Relaxed crystal structures

CaCu3Ga2Sb2O12 (Pn-3), relaxed in r2SCAN:
{"group": "Pn-3", "origin": 2, "cell": {"a": 7.458}, "sites": [["Ca", "2a", 0.25, 0.25, 0.25], ["Cu", "6d", 0.25, 0.75, 0.75], ["Ga", "4b", 0, 0, 0], ["Sb", "4c", 0.5, 0.5, 0.5], ["O", "24h", 0.0543, 0.573, 0.7498]]}

AgCuGa2O4 (P-6m2), relaxed in r2SCAN:
{"group": "P-6m2", "cell": {"a": 2.976, "c": 11.924}, "sites": [["Ag", "1a", 0, 0, 0], ["Cu", "1d", "1/3", "2/3", 0.5], ["Ga", "2i", "2/3", "1/3", 0.2605], ["O", "2g", 0, 0, 0.1763], ["O", "2h", "1/3", "2/3", 0.3449]]}
